Relaxed structures: I41/amd TiO2(101) on Fm-3m Ar(110)

2 cells of TiO2(101) on 2 of Ar(110), with [010] along [1-10]; the film is strained by +1.1% and −3.3% in the plane and +1.4% along its normal. The learned potential PET-MAD placed the film on the substrate, for up to three pairs of terminations. DFT then relaxed up to 6 Å on each side of the interface, with the rest of the substrate held and the rest of the film rigid, and the same atoms of each slab alone.

The interface (20 Ar, 48 O and 24 Ti atoms), relaxed in r2SCAN+rVV10:
92
Lattice="3.6603 0 0 0 10.3529 0 0 0 53.76" pbc="T T F"
Ar 1.814 2.585 6.802
Ar 1.814 7.762 6.802
Ar 3.651 5.165 8.727
Ar 3.651 10.341 8.727
Ar 1.82 2.585 10.637
Ar 1.82 7.761 10.637
Ar 0 0 12.635
Ar 0 5.176 12.635
Ar 1.83 2.588 14.465
Ar 1.83 7.765 14.465
Ar 0 0 16.295
Ar 0 5.176 16.295
Ar 1.83 2.588 18.125
Ar 1.83 7.765 18.125
Ar 0.562 10.191 20.559
Ar 3.604 6.276 21.005
Ar 1.868 3.106 21.639
Ar 1.754 8.25 23.613
Ar 3.4 1.061 24.142
Ar 0.967 4.893 24.609
O 1.164 2.147 26.862
O 2.987 7.321 26.855
O 2.983 4.339 27.427
O 1.159 9.52 27.396
Ti 1.153 3.772 27.663
Ti 2.988 8.946 27.657
O 2.989 0.547 28.336
Ti 1.16 1.008 28.32
O 1.154 5.731 28.334
Ti 2.984 6.186 28.321
O 1.153 2.863 29.206
O 2.986 8.043 29.202
O 1.157 0.65 30.366
O 2.985 5.829 30.365
Ti 1.155 2.396 31.129
Ti 2.986 7.573 31.129
O 2.985 2.863 31.256
O 1.155 8.04 31.252
O 1.155 4.325 31.872
O 2.986 9.499 31.874
Ti 2.985 4.752 32.009
Ti 1.155 9.929 32.009
O 1.155 1.381 32.725
O 2.985 6.558 32.725
O 2.988 4.393 33.933
O 1.157 9.569 33.933
Ti 1.157 1.022 34.648
Ti 2.987 6.198 34.648
O 2.986 1.456 34.8
O 1.156 6.633 34.8
O 1.155 2.906 35.424
O 2.985 8.082 35.424
Ti 2.985 3.338 35.577
Ti 1.155 8.514 35.577
O 2.985 5.143 36.293
O 1.155 10.32 36.293
O 2.988 2.978 37.5
O 1.157 8.155 37.5
Ti 2.987 4.784 38.215
Ti 1.157 9.96 38.215
O 2.986 0.042 38.368
O 1.156 5.218 38.368
O 1.155 1.491 38.992
O 2.985 6.668 38.992
Ti 2.985 1.924 39.144
Ti 1.155 7.1 39.144
O 2.985 3.729 39.861
O 1.155 8.905 39.861
O 2.988 1.564 41.068
O 1.157 6.741 41.068
Ti 2.987 3.369 41.783
Ti 1.157 8.546 41.783
O 1.156 3.804 41.936
O 2.986 8.981 41.936
O 1.156 0.089 42.529
O 2.986 5.266 42.529
Ti 2.987 0.545 42.658
Ti 1.157 5.722 42.658
O 2.984 2.292 43.424
O 1.154 7.468 43.424
O 2.987 0.077 44.581
O 1.157 5.254 44.581
O 1.155 2.397 45.443
O 2.985 7.573 45.443
Ti 2.986 1.927 45.477
Ti 1.155 7.103 45.477
Ti 1.156 4.335 46.114
Ti 2.986 9.511 46.114
O 2.986 3.774 46.4
O 1.156 8.951 46.4
O 2.984 0.793 46.926
O 1.154 5.97 46.926

The slab of Fm-3m Ar(110) alone (20 Ar atoms), relaxed in r2SCAN+rVV10:
20
Lattice="3.6603 0 0 0 10.3529 0 0 0 30.24" pbc="T T F"
Ar 1.814 2.585 6.548
Ar 1.814 7.762 6.548
Ar 3.651 5.165 8.473
Ar 3.651 10.341 8.473
Ar 1.82 2.585 10.383
Ar 1.82 7.761 10.383
Ar 0 0 12.381
Ar 0 5.176 12.381
Ar 1.83 2.588 14.211
Ar 1.83 7.765 14.211
Ar 0 0 16.041
Ar 0 5.176 16.041
Ar 1.83 2.588 17.871
Ar 1.83 7.765 17.871
Ar 0.05 5.335 19.872
Ar 0.057 10.219 19.861
Ar 1.878 2.595 21.521
Ar 1.895 7.779 22.064
Ar 0.062 0.247 23.688
Ar 0.061 4.966 23.692

The strained slab of I41/amd TiO2(101) alone (48 O and 24 Ti atoms), relaxed in r2SCAN+rVV10:
72
Lattice="3.6603 0 0 0 10.3529 0 0 0 33.6" pbc="T T F"
O 1.155 2.141 6.764
O 2.985 7.317 6.764
O 2.985 4.333 7.311
O 1.155 9.51 7.311
Ti 1.155 3.763 7.572
Ti 2.985 8.939 7.572
O 2.985 0.542 8.239
Ti 1.155 1 8.22
O 1.154 5.718 8.239
Ti 2.985 6.177 8.22
O 1.155 2.851 9.111
O 2.985 8.028 9.111
O 1.155 0.632 10.268
O 2.985 5.809 10.268
Ti 1.155 2.374 11.034
Ti 2.985 7.55 11.035
O 2.985 2.842 11.159
O 1.155 8.018 11.159
O 1.155 4.304 11.776
O 2.985 9.48 11.776
Ti 2.984 4.73 11.912
Ti 1.154 9.906 11.912
O 1.154 1.359 12.628
O 2.985 6.535 12.628
O 2.987 4.37 13.835
O 1.157 9.547 13.835
Ti 1.157 0.999 14.55
Ti 2.987 6.176 14.55
O 2.986 1.434 14.703
O 1.155 6.61 14.703
O 1.155 2.883 15.327
O 2.985 8.06 15.327
Ti 2.984 3.316 15.479
Ti 1.154 8.492 15.479
O 2.985 5.121 16.195
O 1.154 10.297 16.195
O 2.987 2.956 17.403
O 1.157 8.133 17.403
Ti 2.987 4.761 18.118
Ti 1.157 9.938 18.118
O 2.986 0.019 18.271
O 1.155 5.196 18.271
O 1.155 1.469 18.895
O 2.985 6.645 18.895
Ti 2.984 1.901 19.047
Ti 1.154 7.078 19.047
O 2.985 3.707 19.763
O 1.154 8.883 19.763
O 2.987 1.542 20.971
O 1.157 6.718 20.971
Ti 2.987 3.347 21.686
Ti 1.157 8.524 21.686
O 1.155 3.782 21.838
O 2.986 8.958 21.838
O 1.155 0.067 22.432
O 2.986 5.244 22.432
Ti 2.986 0.523 22.56
Ti 1.156 5.699 22.56
O 2.984 2.269 23.327
O 1.154 7.446 23.327
O 2.987 0.055 24.483
O 1.157 5.231 24.483
O 1.154 2.374 25.346
O 2.984 7.551 25.346
Ti 2.985 1.904 25.379
Ti 1.155 7.081 25.379
Ti 1.156 4.312 26.016
Ti 2.986 9.489 26.016
O 2.986 3.752 26.302
O 1.155 8.928 26.302
O 2.984 0.771 26.829
O 1.154 5.947 26.829
